Relaxed structures from a DFT study of the gas-phase abstraction IrH(CO)4 + H → Ir(CO)4 + H2

They can include metastable forms and fragments. Learned potentials proposed many of the starting structures.

The reactants' complex (4 C, 2 H, 1 Ir and 4 O atoms, doublet), relaxed in ωB97X-D3(BJ):
11
pbc="F F F"
Ir 0.163 -0.055 -0.242
C -1.553 -0.565 -1.003
O -2.58 -0.853 -1.403
C 1.233 -0.338 -1.876
O 1.85 -0.501 -2.816
C 1.107 -1.338 0.873
O 1.629 -2.078 1.565
C 0.565 1.836 -0.032
O 0.771 2.945 0.133
H -0.716 0.177 1.1
H -2.469 0.771 3.702
